Relaxed structures from a DFT study of F on C's site next to P on Si's site in SiC (P63mc)

They can include metastable forms and reference structures, such as a clean host or a free molecule. Learned potentials proposed many of the starting structures, and made any amorphous part.

A periodic cell (C199FPSi199, charge +2), relaxed in DD-r2SCAN (15.1% exact exchange):
400
Lattice="15.3472 0 0 -7.6736 13.2911 0 0 0 20.0951" pbc="T T T"
Si -1.519 2.657 0.006
Si 1.519 2.663 0.014
Si 4.602 2.657 0.003
Si 7.674 2.656 -0.001
Si 10.746 2.655 0
Si -3.066 5.316 0.001
Si -0.001 5.323 0.002
Si 3.064 5.314 0.002
Si 6.138 5.311 -0.002
Si 9.21 5.311 -0.001
Si -1.535 7.974 -0.002
Si 1.53 7.973 -0.002
F 7.344 12.791 1.487
C 3.074 0.022 1.879
C 6.142 0.009 1.881
C 9.204 0.005 1.879
C 12.269 -0.001 1.868
C -1.479 2.66 1.916
C 1.528 2.705 1.921
C 4.601 2.664 1.888
C 7.68 2.66 1.884
C 10.766 2.655 1.886
C -3.066 5.319 1.886
C 0.002 5.331 1.889
C 3.075 5.326 1.886
C 6.143 5.315 1.883
C 9.213 5.314 1.884
C -1.538 7.981 1.884
C 1.532 7.978 1.884
C 4.597 7.956 1.878
C 7.675 7.974 1.88
C 10.739 7.974 1.88
C -3.073 10.64 1.883
C -0.004 10.638 1.883
C 3.062 10.63 1.88
C 6.106 10.576 1.868
C 9.191 10.65 1.873
Si 3.078 1.799 2.536
Si 6.145 1.781 2.518
Si 9.216 1.776 2.516
Si 12.296 1.774 2.527
Si 4.608 4.441 2.518
Si 7.678 4.431 2.515
Si 10.749 4.433 2.516
Si -1.525 4.458 2.528
Si 1.542 4.48 2.532
Si -3.066 7.093 2.517
Si -0.002 7.103 2.517
Si 3.065 7.09 2.516
Si 6.138 7.083 2.513
Si 9.208 7.083 2.514
Si -4.587 9.731 2.517
Si -1.532 9.749 2.515
Si 1.525 9.747 2.514
Si 4.571 9.705 2.513
Si 7.661 9.73 2.52
Si 5.954 12.273 2.52
Si -3.034 12.404 2.523
Si 0.001 12.407 2.515
Si 3.041 12.398 2.513
P 0.058 1.847 2.581
Si -5.901 12.302 2.617
C 0.014 1.837 4.412
C 3.072 1.787 4.414
C 6.143 1.779 4.405
C 9.215 1.777 4.402
C 12.291 1.781 4.405
C 4.607 4.439 4.406
C 7.677 4.435 4.403
C 10.747 4.436 4.404
C -1.533 4.451 4.409
C 1.541 4.456 4.413
C -3.07 7.098 4.404
C 0 7.101 4.405
C 3.072 7.099 4.404
C 6.14 7.093 4.402
C 9.21 7.092 4.402
C 7.676 9.749 4.401
C -4.605 9.754 4.402
C -1.536 9.755 4.403
C 1.535 9.754 4.402
C 4.605 9.751 4.399
C -6.126 12.416 4.412
C -3.065 12.415 4.405
C 0.003 12.411 4.402
C 3.075 12.411 4.398
C 6.158 12.417 4.35
Si 0.003 0.03 5.006
Si 6.15 0.01 5.032
Si 9.21 0.007 5.028
Si 12.274 0.015 5.022
Si -1.543 2.696 5.043
Si 4.617 2.673 5.034
Si 7.679 2.665 5.028
Si 10.744 2.667 5.028
Si -3.072 5.33 5.031
Si 0.003 5.335 5.037
Si 3.079 5.334 5.035
Si 6.144 5.321 5.029
Si 9.21 5.319 5.028
Si -4.604 7.975 5.03
Si -1.535 7.983 5.03
Si 1.536 7.983 5.029
Si 4.606 7.977 5.03
Si 7.675 7.968 5.029
Si -3.065 10.638 5.033
Si 0.001 10.639 5.028
Si 3.067 10.636 5.028
Si 6.143 10.624 5.024
Si 9.207 10.615 5.043
Si 3.097 0.027 5.05
Si 1.558 2.702 5.052
C 0.001 0.011 6.883
C 3.072 0.007 6.915
C 6.142 0.005 6.91
C 9.212 0.004 6.907
C 12.286 0.002 6.897
C -1.532 2.668 6.913
C 1.54 2.67 6.918
C 4.608 2.665 6.912
C 7.677 2.662 6.909
C 10.747 2.663 6.907
C -3.068 5.324 6.911
C 0.002 5.326 6.914
C 3.074 5.325 6.914
C 6.142 5.322 6.909
C 9.211 5.321 6.908
C -4.604 7.981 6.908
C -1.534 7.981 6.91
C 1.536 7.981 6.909
C 4.607 7.98 6.908
C 7.675 7.98 6.907
C -6.138 10.64 6.909
C -3.069 10.639 6.909
C 0.001 10.638 6.908
C 3.071 10.638 6.906
C 6.141 10.643 6.897
Si 1.537 0.896 7.539
Si 4.612 0.895 7.546
Si 7.678 0.891 7.541
Si 10.745 0.891 7.536
Si 13.813 0.895 7.535
Si 9.21 3.549 7.54
Si 0.002 3.557 7.547
Si 3.078 3.555 7.548
Si 6.145 3.55 7.542
Si 12.276 3.553 7.543
Si -1.534 6.21 7.543
Si 1.538 6.211 7.544
Si 4.609 6.208 7.543
Si 7.676 6.205 7.54
Si 10.743 6.207 7.541
Si -3.068 8.865 7.541
Si 0.001 8.866 7.541
Si 3.07 8.865 7.54
Si 6.14 8.864 7.536
Si 9.209 8.861 7.542
Si -4.599 11.523 7.543
Si -1.532 11.524 7.541
Si 1.535 11.523 7.539
Si 4.603 11.522 7.535
Si 7.673 11.527 7.533
C 1.534 0.889 9.423
C 4.605 0.89 9.429
C 7.675 0.889 9.427
C 10.746 0.888 9.422
C 13.815 0.889 9.42
C 0.001 3.549 9.43
C 3.072 3.548 9.432
C 6.141 3.547 9.429
C 9.21 3.546 9.427
C 12.279 3.548 9.428
C -1.534 6.206 9.429
C 1.536 6.206 9.43
C 4.606 6.205 9.429
C 7.675 6.205 9.427
C 10.744 6.205 9.427
C -3.069 8.864 9.427
C 0 8.864 9.428
C 3.07 8.864 9.426
C 6.14 8.865 9.422
C 9.209 8.864 9.426
C -4.604 11.522 9.426
C -1.534 11.522 9.427
C 1.535 11.522 9.425
C 4.605 11.522 9.421
C 7.674 11.525 9.419
Si 0 0.003 10.046
Si 3.07 0.003 10.048
Si 9.209 0.002 10.047
Si 12.278 0.002 10.045
Si -1.534 2.662 10.048
Si 10.744 2.66 10.048
Si 9.209 5.318 10.049
Si -4.603 7.976 10.049
Si 1.535 7.978 10.05
Si 4.605 7.977 10.047
Si 7.674 7.976 10.047
Si -6.139 10.636 10.046
Si -3.068 10.635 10.049
Si 0.001 10.635 10.049
Si 3.069 10.635 10.046
Si 6.139 10.636 10.044
Si 6.141 0.002 10.05
Si 1.536 2.662 10.05
Si 4.607 2.662 10.052
Si 7.675 2.66 10.05
Si -3.069 5.32 10.05
Si 0.001 5.321 10.052
Si 3.071 5.321 10.052
Si 6.14 5.319 10.05
Si -1.534 7.978 10.05
C -0.001 0 11.929
C 3.069 0.001 11.931
C 6.138 0.001 11.933
C 9.208 0.001 11.93
C 12.277 0 11.928
C -1.535 2.658 11.931
C 1.535 2.658 11.933
C 4.604 2.658 11.935
C 7.674 2.658 11.933
C 10.743 2.658 11.931
C -3.07 5.316 11.933
C 0 5.317 11.934
C 3.069 5.316 11.934
C 6.139 5.316 11.933
C 9.208 5.316 11.932
C -4.604 7.974 11.93
C -1.535 7.975 11.933
C 1.534 7.975 11.932
C 4.604 7.974 11.929
C 7.673 7.974 11.929
C -6.14 10.633 11.928
C -3.069 10.634 11.931
C -0.001 10.634 11.931
C 3.068 10.633 11.928
C 6.138 10.633 11.927
Si -0.001 1.772 12.557
Si 3.07 1.773 12.56
Si 6.139 1.773 12.561
Si 9.208 1.772 12.559
Si 12.276 1.772 12.556
Si -1.535 4.431 12.559
Si 1.534 4.43 12.561
Si 4.604 4.43 12.561
Si 7.674 4.43 12.56
Si 10.743 4.43 12.559
Si -3.07 7.088 12.559
Si -0.001 7.089 12.56
Si 3.068 7.088 12.559
Si 6.138 7.087 12.557
Si 9.208 7.087 12.557
Si -4.603 9.745 12.554
Si -1.535 9.747 12.559
Si 1.533 9.746 12.558
Si 4.601 9.745 12.552
Si 7.673 9.745 12.552
Si -6.139 12.405 12.555
Si -3.07 12.405 12.559
Si -0.001 12.405 12.559
Si 3.068 12.404 12.555
Si 6.137 12.404 12.553
C 12.276 1.77 14.449
C 6.137 7.085 14.448
C 9.208 7.085 14.448
C -4.602 9.742 14.443
C -1.536 9.744 14.45
C 1.531 9.744 14.448
C 4.598 9.741 14.442
C 7.672 9.742 14.443
C -6.141 12.401 14.448
C -0.003 12.403 14.45
C 3.066 12.401 14.446
C 6.136 12.401 14.446
C -0.002 1.768 14.451
C 3.067 1.77 14.453
C 6.137 1.771 14.453
C 9.207 1.771 14.451
C -1.536 4.428 14.45
C 1.532 4.426 14.454
C 4.602 4.428 14.452
C 7.673 4.428 14.451
C 10.742 4.428 14.451
C -3.07 7.085 14.451
C -0.002 7.085 14.451
C 3.066 7.083 14.45
C -3.072 12.403 14.452
Si 6.137 -0.001 15.068
Si 1.533 2.655 15.068
Si 4.603 2.657 15.071
Si 7.673 2.657 15.069
Si 10.742 2.657 15.068
Si 13.81 2.658 15.062
Si -0.002 5.314 15.069
Si 3.067 5.312 15.07
Si 6.138 5.313 15.068
Si 9.207 5.313 15.068
Si 12.276 5.313 15.07
Si -1.536 7.972 15.068
Si 1.532 7.971 15.068
Si 4.6 7.968 15.064
Si 7.672 7.969 15.063
Si 10.743 7.97 15.065
Si -3.07 10.629 15.065
Si -0.002 10.63 15.067
Si 3.065 10.628 15.062
Si 6.131 10.623 15.05
Si 9.211 10.623 15.052
Si -4.606 13.289 15.065
Si 1.531 13.289 15.066
Si 4.598 13.287 15.058
Si 7.67 13.286 15.057
C 6.126 10.615 16.935
C 9.214 10.618 16.936
C 4.595 13.284 16.948
C 1.53 2.65 16.964
C 4.6 2.655 16.96
C 7.672 2.655 16.957
C 10.744 2.655 16.958
C 13.811 2.657 16.953
C -0.002 5.311 16.958
C 3.064 5.308 16.959
C 6.137 5.311 16.955
C 9.208 5.311 16.955
C 12.278 5.31 16.959
C -1.537 7.971 16.955
C 1.531 7.97 16.955
C 4.597 7.964 16.95
C 7.672 7.967 16.951
C 10.743 7.968 16.954
C -3.071 10.629 16.953
C -0.004 10.629 16.954
C 3.064 10.626 16.95
C -4.61 13.287 16.961
C -1.54 13.288 16.956
C 1.53 13.287 16.953
C 7.666 13.278 16.959
Si 13.791 0.889 17.547
Si 7.669 11.476 17.524
Si 1.532 0.881 17.565
Si 4.603 0.884 17.58
Si 7.67 0.884 17.579
Si 10.733 0.884 17.574
Si -0.003 3.543 17.581
Si 3.066 3.539 17.588
Si 6.138 3.54 17.583
Si 9.207 3.541 17.582
Si 12.277 3.541 17.585
Si -1.536 6.2 17.582
Si 1.532 6.199 17.582
Si 4.601 6.193 17.579
Si 7.673 6.194 17.579
Si 10.742 6.196 17.581
Si 6.132 8.842 17.567
Si 9.208 8.848 17.572
Si -3.07 8.856 17.579
Si -0.003 8.857 17.581
Si 3.065 8.853 17.577
Si -4.605 11.51 17.57
Si -1.537 11.516 17.579
Si 1.53 11.515 17.577
Si 4.596 11.508 17.565
C 7.662 11.463 19.41
C 1.506 0.865 19.51
C 4.592 0.883 19.477
C 7.668 0.885 19.472
C 10.737 0.883 19.469
C 13.793 0.881 19.462
C -0.001 3.541 19.48
C 3.056 3.53 19.489
C 6.136 3.538 19.476
C 9.212 3.539 19.476
C 12.289 3.534 19.489
C -1.535 6.201 19.476
C 1.533 6.199 19.475
C 4.6 6.189 19.471
C 7.674 6.195 19.473
C 10.745 6.196 19.474
C 6.131 8.837 19.462
C -3.072 8.859 19.473
C -0.003 8.859 19.474
C 3.066 8.854 19.471
C 9.207 8.854 19.471
C -4.609 11.513 19.469
C -1.539 11.518 19.473
C 1.53 11.516 19.471
C 4.598 11.508 19.463
Si 7.629 13.233 19.825
Si 4.594 7.958 20.087
Si 7.671 7.963 20.088
Si 10.745 7.967 20.087
Si -3.067 10.627 20.088
Si -0.004 10.63 20.091
Si 3.057 10.623 20.087
Si 6.114 10.594 20.063
Si 9.212 10.621 20.065
Si -4.603 13.277 20.081
Si -1.537 13.289 20.089
Si 1.526 13.287 20.088
Si 4.578 13.276 20.07

A periodic cell (C199FPSi199, charge +1, net moment 1 μB), relaxed in DD-r2SCAN (15.1% exact exchange):
400
Lattice="15.3472 0 0 -7.6736 13.2911 0 0 0 20.0951" pbc="T T T"
Si 3.064 0 -0.001
Si 6.133 0 0.001
Si 4.601 2.66 -0.001
Si 6.136 5.317 -0.001
Si -1.537 7.976 -0.001
Si 10.74 7.977 -0.001
Si -3.072 10.634 0.002
Si -0.004 10.633 -0.002
C 3.059 0.002 1.893
C 6.128 0.001 1.888
C 9.196 0.002 1.879
C 12.257 0.003 1.863
C 15.333 0.004 1.885
C 1.536 2.664 1.873
C 4.599 2.659 1.886
C 7.667 2.66 1.883
C 10.735 2.661 1.879
C 13.8 2.667 1.87
C -0.003 5.318 1.884
C 3.065 5.316 1.885
C 6.135 5.317 1.884
C 9.203 5.319 1.883
C 12.271 5.321 1.88
C -1.539 7.977 1.884
C 1.53 7.974 1.883
C 4.599 7.972 1.882
C 7.669 7.976 1.883
C 10.737 7.979 1.885
C -3.076 10.637 1.889
C -0.006 10.633 1.884
C 3.062 10.631 1.879
C 6.13 10.621 1.864
C 9.201 10.638 1.891
Si -0.006 1.801 2.469
Si 3.066 1.776 2.511
Si 6.134 1.774 2.513
Si 9.2 1.773 2.508
Si 12.267 1.775 2.496
Si -1.542 4.441 2.502
Si 1.532 4.433 2.512
Si 4.601 4.432 2.512
Si 7.669 4.432 2.511
Si 10.737 4.434 2.508
Si -3.075 7.093 2.51
Si -0.004 7.09 2.511
Si 3.064 7.088 2.511
Si 6.134 7.089 2.511
Si 9.204 7.091 2.511
Si -4.608 9.749 2.515
Si -1.54 9.748 2.513
Si 1.528 9.746 2.51
Si 4.594 9.742 2.505
Si 7.666 9.746 2.508
Si -6.146 12.406 2.503
Si -3.078 12.407 2.52
Si -0.01 12.405 2.51
Si 3.051 12.403 2.499
Si 6.101 12.388 2.457
C 6.087 12.386 4.336
C -0.01 1.805 4.362
C 3.065 1.775 4.407
C 6.134 1.773 4.404
C 9.201 1.773 4.4
C 12.268 1.774 4.393
C -1.542 4.441 4.395
C 1.532 4.424 4.412
C 4.602 4.431 4.404
C 7.671 4.432 4.403
C 10.739 4.433 4.4
C -3.075 7.095 4.4
C -0.004 7.087 4.403
C 3.065 7.087 4.401
C 6.136 7.09 4.402
C 9.205 7.092 4.403
C -1.543 9.749 4.405
C 1.527 9.745 4.401
C 4.596 9.745 4.399
C -4.614 9.756 4.407
C 7.666 9.75 4.403
C -6.175 12.423 4.443
C -3.091 12.411 4.418
C -0.015 12.404 4.4
C 3.046 12.401 4.391
Si 15.272 0.026 4.754
Si 3.059 0.018 5.044
Si 6.131 0.003 5.028
Si 9.19 0 5.018
Si 12.237 -0.001 4.996
Si 1.54 2.653 5.027
Si 4.607 2.663 5.028
Si 7.669 2.661 5.024
Si 10.731 2.663 5.019
Si 13.791 2.681 4.999
Si -0.002 5.317 5.023
Si 3.07 5.317 5.026
Si 6.138 5.319 5.024
Si 9.204 5.32 5.023
Si 12.269 5.326 5.018
Si -1.538 7.976 5.023
Si 1.531 7.973 5.023
Si 4.599 7.971 5.023
Si 7.67 7.973 5.025
Si 10.739 7.977 5.025
Si -3.076 10.635 5.03
Si -0.006 10.632 5.024
Si 3.06 10.629 5.02
Si 6.129 10.625 5.015
Si 9.196 10.626 5.037
F 14.708 0.252 6.397
C 3.1 0.03 6.945
C 6.147 0.001 6.91
C 1.57 2.641 6.935
C -1.55 2.688 6.895
C 4.616 2.664 6.912
C 7.675 2.66 6.909
C 10.736 2.662 6.906
C -3.07 5.325 6.903
C 0.008 5.303 6.908
C 3.076 5.319 6.909
C 6.142 5.32 6.909
C 9.209 5.32 6.908
C -4.594 7.964 6.908
C -1.532 7.972 6.908
C 1.534 7.971 6.907
C 4.601 7.968 6.906
C 7.676 7.976 6.909
C -6.104 10.602 6.913
C -3.067 10.638 6.913
C -0.001 10.63 6.908
C 3.066 10.631 6.905
C 6.124 10.622 6.902
C 1.514 13.288 6.903
C 4.539 13.289 6.896
Si 7.67 0.889 7.539
Si 10.694 0.89 7.537
Si 13.609 0.988 7.538
Si 0.009 3.537 7.547
Si 3.094 3.556 7.548
Si 6.147 3.551 7.54
Si 9.203 3.551 7.537
Si 12.257 3.572 7.537
Si -1.53 6.201 7.537
Si 1.541 6.201 7.538
Si 4.608 6.203 7.539
Si 7.675 6.204 7.538
Si 10.744 6.203 7.538
Si 9.223 8.839 7.545
Si -3.066 8.858 7.54
Si 0.002 8.859 7.537
Si 3.069 8.856 7.536
Si 6.134 8.851 7.537
Si -1.529 11.52 7.541
Si 1.531 11.515 7.537
Si 4.596 11.511 7.539
P 1.602 0.886 7.583
Si 4.639 0.901 7.554
Si 7.7 11.359 7.616
Si -4.596 11.516 7.554
C 1.592 0.904 9.431
C 4.627 0.891 9.436
C 7.683 0.887 9.428
C 10.747 0.885 9.424
C 13.834 0.874 9.372
C 0.014 3.539 9.428
C 6.148 3.547 9.429
C 9.214 3.545 9.426
C 12.285 3.541 9.423
C 3.086 3.552 9.431
C -1.529 6.199 9.426
C 1.541 6.201 9.427
C 4.611 6.204 9.428
C 7.679 6.203 9.428
C 10.75 6.198 9.427
C -3.064 8.859 9.429
C 0.004 8.859 9.427
C 3.073 8.859 9.426
C 6.142 8.857 9.427
C 9.219 8.852 9.432
C -4.598 11.519 9.438
C -1.528 11.519 9.43
C 1.539 11.518 9.426
C 4.612 11.512 9.425
C 7.688 11.486 9.472
Si -1.521 2.663 10.042
Si 10.745 2.658 10.05
Si 0.007 5.318 10.049
Si -1.529 7.973 10.05
Si 1.538 7.974 10.049
Si 3.071 10.628 10.049
Si -7.646 13.279 10.019
Si 4.605 13.277 10.041
Si 3.109 -0.001 10.066
Si 1.561 2.675 10.06
Si 4.618 2.662 10.057
Si 7.68 2.659 10.051
Si -3.064 5.316 10.051
Si 3.078 5.323 10.053
Si 6.145 5.318 10.051
Si 9.213 5.316 10.05
Si -4.595 7.969 10.054
Si 4.607 7.973 10.051
Si 7.679 7.973 10.052
Si -6.12 10.614 10.074
Si -3.059 10.629 10.054
Si 0.005 10.63 10.05
Si 6.139 10.617 10.067
Si -1.519 13.29 10.056
Si 1.538 13.288 10.052
C 0.01 0.003 11.909
C 3.08 -0.001 11.94
C 6.147 -0.001 11.937
C 9.214 -0.001 11.932
C 12.288 0.001 11.92
C -1.528 2.651 11.92
C 1.543 2.659 11.935
C 4.612 2.659 11.937
C 7.679 2.658 11.933
C 10.748 2.657 11.93
C -3.064 5.314 11.931
C 0.005 5.314 11.93
C 3.075 5.317 11.934
C 6.144 5.317 11.934
C 9.213 5.316 11.932
C -4.598 7.972 11.936
C -1.53 7.972 11.932
C 1.539 7.973 11.932
C 4.608 7.974 11.934
C 7.678 7.974 11.934
C -6.127 10.627 11.947
C -3.063 10.631 11.936
C 0.005 10.631 11.933
C 3.074 10.632 11.931
C 6.14 10.629 11.941
Si 0.008 1.77 12.555
Si 3.079 1.773 12.566
Si 6.146 1.772 12.565
Si 9.212 1.772 12.561
Si 12.282 1.771 12.556
Si -1.53 4.428 12.557
Si 1.541 4.433 12.564
Si 4.61 4.432 12.565
Si 7.678 4.431 12.563
Si 10.746 4.43 12.561
Si -3.064 7.086 12.563
Si 0.004 7.088 12.561
Si 3.073 7.089 12.563
Si 6.143 7.088 12.563
Si 9.213 7.087 12.563
Si -4.594 9.742 12.571
Si -1.528 9.744 12.564
Si 1.538 9.745 12.561
Si 4.605 9.744 12.566
Si 7.679 9.744 12.567
Si -6.131 12.404 12.559
Si -3.059 12.401 12.568
Si 0.006 12.403 12.564
Si 3.075 12.403 12.557
Si 6.148 12.405 12.554
C 0.003 1.771 14.444
C 9.211 1.772 14.449
C 12.281 1.772 14.444
C -1.532 4.428 14.446
C 10.745 4.43 14.449
C 0.002 7.088 14.45
C -6.137 12.406 14.448
C 3.074 12.405 14.446
C 6.144 12.407 14.443
C 3.073 1.772 14.453
C 6.142 1.771 14.453
C 1.537 4.43 14.451
C 4.607 4.431 14.453
C 7.676 4.43 14.451
C -3.066 7.087 14.451
C 3.071 7.088 14.451
C 6.141 7.089 14.452
C 9.211 7.088 14.452
C -4.599 9.745 14.457
C -1.532 9.746 14.452
C 1.537 9.746 14.45
C 4.605 9.746 14.453
C 7.676 9.746 14.453
C -3.066 12.404 14.455
C 0.003 12.404 14.452
Si 0.003 0 15.069
Si 3.072 0 15.072
Si 6.142 0 15.074
Si 9.211 0 15.069
Si 12.281 0 15.066
Si -1.532 2.657 15.067
Si 1.537 2.658 15.07
Si 4.608 2.658 15.073
Si 7.676 2.658 15.072
Si 10.745 2.658 15.068
Si -3.067 5.315 15.07
Si 0.002 5.316 15.07
Si 3.072 5.317 15.072
Si 6.141 5.317 15.073
Si 9.21 5.316 15.072
Si -4.601 7.973 15.074
Si -1.533 7.974 15.073
Si 1.536 7.974 15.071
Si 4.605 7.974 15.072
Si 7.676 7.973 15.073
Si -6.136 10.632 15.072
Si -3.066 10.631 15.076
Si 0.002 10.632 15.073
Si 3.071 10.632 15.07
Si 6.141 10.633 15.069
C 0 0.001 16.953
C 3.069 0 16.956
C 6.138 0 16.958
C 9.207 0 16.953
C 12.277 0.001 16.95
C -1.535 2.659 16.951
C 1.534 2.658 16.954
C 4.604 2.658 16.957
C 7.673 2.658 16.956
C 10.742 2.659 16.951
C -3.07 5.317 16.953
C -0.001 5.317 16.953
C 3.069 5.317 16.955
C 6.139 5.317 16.956
C 9.208 5.317 16.955
C -4.604 7.975 16.958
C -1.535 7.975 16.956
C 1.534 7.975 16.955
C 4.603 7.974 16.955
C 7.674 7.974 16.956
C -6.139 10.634 16.956
C -3.069 10.633 16.959
C -0.001 10.633 16.956
C 3.068 10.633 16.953
C 6.138 10.633 16.953
Si 1.534 0.886 17.58
Si 4.603 0.886 17.584
Si 7.672 0.887 17.583
Si 10.74 0.887 17.576
Si 13.811 0.887 17.577
Si -0.001 3.546 17.579
Si 3.07 3.545 17.581
Si 6.138 3.545 17.584
Si 9.207 3.545 17.581
Si 12.275 3.546 17.578
Si -1.535 6.203 17.582
Si 1.534 6.203 17.582
Si 4.603 6.202 17.583
Si 7.673 6.203 17.583
Si 10.742 6.203 17.583
Si -3.07 8.861 17.585
Si -0.001 8.861 17.584
Si 3.068 8.86 17.581
Si 6.138 8.859 17.579
Si 9.208 8.862 17.584
Si -4.605 11.519 17.585
Si -1.535 11.519 17.585
Si 1.533 11.519 17.582
Si 4.602 11.519 17.577
Si 7.673 11.519 17.579
C 1.531 0.887 19.473
C 4.599 0.886 19.477
C 7.667 0.887 19.474
C 10.734 0.889 19.465
C 13.807 0.888 19.469
C -0.003 3.546 19.47
C 3.069 3.546 19.47
C 6.135 3.545 19.475
C 9.204 3.546 19.472
C 12.271 3.547 19.468
C -1.537 6.204 19.474
C 1.532 6.203 19.473
C 4.601 6.202 19.474
C 7.671 6.203 19.474
C 10.739 6.205 19.474
C -3.072 8.863 19.477
C -0.003 8.861 19.474
C 3.066 8.86 19.472
C 6.135 8.857 19.467
C 9.205 8.864 19.476
C -4.608 11.52 19.477
C -1.539 11.52 19.476
C 1.53 11.52 19.472
C 4.599 11.519 19.467
C 7.67 11.52 19.472
Si 9.201 0.001 20.089
Si 12.266 0.002 20.076
Si 15.342 0.001 20.083
Si 1.535 2.663 20.083
Si 7.669 2.659 20.093
Si 10.737 2.66 20.088
Si 13.805 2.663 20.08
Si -0.002 5.318 20.091
Si 3.066 5.317 20.093
Si 9.205 5.318 20.093
Si 12.273 5.319 20.09
Si 1.531 7.975 20.093
Si 4.6 7.973 20.091
Si 7.67 7.975 20.092
Si 3.064 10.632 20.088
Si 6.133 10.626 20.078
Si 9.204 10.635 20.093
